Relaxed structures: Rb2SiCl6

In Rb2SiCl6, every Rb atom was replaced by K or Tl. Each began in the structure of Rb2SiCl6, and the atoms and the lattice relaxed within its symmetry.

Rb2SiCl6 (Fm-3m), relaxed in HSE06 (VASP):
{"group": "Fm-3m", "cell": {"a": 10.026}, "sites": [["Cl", "24e", 0, 0, 0.221], ["Rb", "8c", 0.25, 0.25, 0.25], ["Si", "4a", 0, 0, 0]]}

Rb2SiCl6 (Fm-3m), relaxed in PBEsol (VASP):
{"group": "Fm-3m", "cell": {"a": 9.803}, "sites": [["Cl", "24e", 0, 0, 0.2266], ["Rb", "8c", 0.25, 0.25, 0.25], ["Si", "4a", 0, 0, 0]]}

Rb2SiCl6 (Fm-3m), relaxed in r2SCAN (VASP):
{"group": "Fm-3m", "cell": {"a": 9.869}, "sites": [["Cl", "24e", 0, 0, 0.2256], ["Rb", "8c", 0.25, 0.25, 0.25], ["Si", "4a", 0, 0, 0]]}

Rb2SiCl6 (Fm-3m), relaxed in N12 (VASP):
{"group": "Fm-3m", "cell": {"a": 9.99}, "sites": [["Cl", "24e", 0, 0, 0.2202], ["Rb", "8c", 0.25, 0.25, 0.25], ["Si", "4a", 0, 0, 0]]}

Rb2SiCl6 (Fm-3m), relaxed in LDA (ABINIT):
{"group": "Fm-3m", "cell": {"a": 9.497}, "sites": [["Cl", "24e", 0, 0, 0.2323], ["Rb", "8c", 0.25, 0.25, 0.25], ["Si", "4a", 0, 0, 0]]}

Rb2SiCl6 (Fm-3m), relaxed in MS2 (GPAW):
{"group": "Fm-3m", "cell": {"a": 9.928}, "sites": [["Cl", "24e", 0, 0, 0.2242], ["Rb", "8c", 0.25, 0.25, 0.25], ["Si", "4a", 0, 0, 0]]}

Rb2SiCl6 (Fm-3m), relaxed in WC (SIESTA):
{"group": "Fm-3m", "cell": {"a": 9.807}, "sites": [["Cl", "24e", 0, 0, 0.229], ["Rb", "8c", 0.25, 0.25, 0.25], ["Si", "4a", 0, 0, 0]]}

K2SiCl6 (Fm-3m), relaxed in PBEsol (VASP):
{"group": "Fm-3m", "cell": {"a": 9.603}, "sites": [["Cl", "24e", 0, 0, 0.2309], ["K", "8c", 0.25, 0.25, 0.25], ["Si", "4a", 0, 0, 0]]}

K2SiCl6 (Fm-3m), relaxed in r2SCAN (VASP):
{"group": "Fm-3m", "cell": {"a": 9.645}, "sites": [["Cl", "24e", 0, 0, 0.2303], ["K", "8c", 0.25, 0.25, 0.25], ["Si", "4a", 0, 0, 0]]}

K2SiCl6 (Fm-3m), relaxed in N12 (VASP):
{"group": "Fm-3m", "cell": {"a": 9.717}, "sites": [["Cl", "24e", 0, 0, 0.2261], ["K", "8c", 0.25, 0.25, 0.25], ["Si", "4a", 0, 0, 0]]}

K2SiCl6 (Fm-3m), relaxed in MS2 (GPAW):
{"group": "Fm-3m", "cell": {"a": 9.693}, "sites": [["Cl", "24e", 0, 0, 0.2291], ["K", "8c", 0.25, 0.25, 0.25], ["Si", "4a", 0, 0, 0]]}

K2SiCl6 (Fm-3m), relaxed in WC (SIESTA):
{"group": "Fm-3m", "cell": {"a": 9.617}, "sites": [["Cl", "24e", 0, 0, 0.233], ["K", "8c", 0.25, 0.25, 0.25], ["Si", "4a", 0, 0, 0]]}

Tl2SiCl6 (Fm-3m), relaxed in PBEsol (VASP):
{"group": "Fm-3m", "cell": {"a": 9.579}, "sites": [["Cl", "24e", 0, 0, 0.2314], ["Si", "4a", 0, 0, 0], ["Tl", "8c", 0.25, 0.25, 0.25]]}

Tl2SiCl6 (Fm-3m), relaxed in r2SCAN (VASP):
{"group": "Fm-3m", "cell": {"a": 9.716}, "sites": [["Cl", "24e", 0, 0, 0.2288], ["Si", "4a", 0, 0, 0], ["Tl", "8c", 0.25, 0.25, 0.25]]}

Tl2SiCl6 (Fm-3m), relaxed in N12 (VASP):
{"group": "Fm-3m", "cell": {"a": 9.784}, "sites": [["Cl", "24e", 0, 0, 0.2245], ["Si", "4a", 0, 0, 0], ["Tl", "8c", 0.25, 0.25, 0.25]]}

Tl2SiCl6 (Fm-3m), relaxed in LDA (ABINIT):
{"group": "Fm-3m", "cell": {"a": 9.334}, "sites": [["Cl", "24e", 0, 0, 0.236], ["Si", "4a", 0, 0, 0], ["Tl", "8c", 0.25, 0.25, 0.25]]}

Tl2SiCl6 (Fm-3m), relaxed in MS2 (GPAW):
{"group": "Fm-3m", "cell": {"a": 9.707}, "sites": [["Cl", "24e", 0, 0, 0.2288], ["Si", "4a", 0, 0, 0], ["Tl", "8c", 0.25, 0.25, 0.25]]}

Tl2SiCl6 (Fm-3m), relaxed in WC (SIESTA):
{"group": "Fm-3m", "cell": {"a": 9.574}, "sites": [["Cl", "24e", 0, 0, 0.234], ["Si", "4a", 0, 0, 0], ["Tl", "8c", 0.25, 0.25, 0.25]]}

K2SiCl6 (Fm-3m), held on the lattice of Rb2SiCl6, relaxed in HSE06 (VASP):
{"group": "Fm-3m", "cell": {"a": 10.029}, "sites": [["Cl", "24e", 0, 0, 0.2211], ["K", "8c", 0.25, 0.25, 0.25], ["Si", "4a", 0, 0, 0]]}

K2SiCl6 (Fm-3m), held on the lattice of Rb2SiCl6, relaxed in PBEsol (VASP):
{"group": "Fm-3m", "cell": {"a": 9.803}, "sites": [["Cl", "24e", 0, 0, 0.2267], ["K", "8c", 0.25, 0.25, 0.25], ["Si", "4a", 0, 0, 0]]}

K2SiCl6 (Fm-3m), held on the lattice of Rb2SiCl6, relaxed in r2SCAN (VASP):
{"group": "Fm-3m", "cell": {"a": 9.869}, "sites": [["Cl", "24e", 0, 0, 0.2257], ["K", "8c", 0.25, 0.25, 0.25], ["Si", "4a", 0, 0, 0]]}

K2SiCl6 (Fm-3m), held on the lattice of Rb2SiCl6, relaxed in N12 (VASP):
{"group": "Fm-3m", "cell": {"a": 9.995}, "sites": [["Cl", "24e", 0, 0, 0.2202], ["K", "8c", 0.25, 0.25, 0.25], ["Si", "4a", 0, 0, 0]]}

K2SiCl6 (Fm-3m), held on the lattice of Rb2SiCl6, relaxed in MS2 (GPAW):
{"group": "Fm-3m", "cell": {"a": 9.928}, "sites": [["Cl", "24e", 0, 0, 0.2243], ["K", "8c", 0.25, 0.25, 0.25], ["Si", "4a", 0, 0, 0]]}

K2SiCl6 (Fm-3m), held on the lattice of Rb2SiCl6, relaxed in WC (SIESTA):
{"group": "Fm-3m", "cell": {"a": 9.808}, "sites": [["Cl", "24e", 0, 0, 0.2291], ["K", "8c", 0.25, 0.25, 0.25], ["Si", "4a", 0, 0, 0]]}
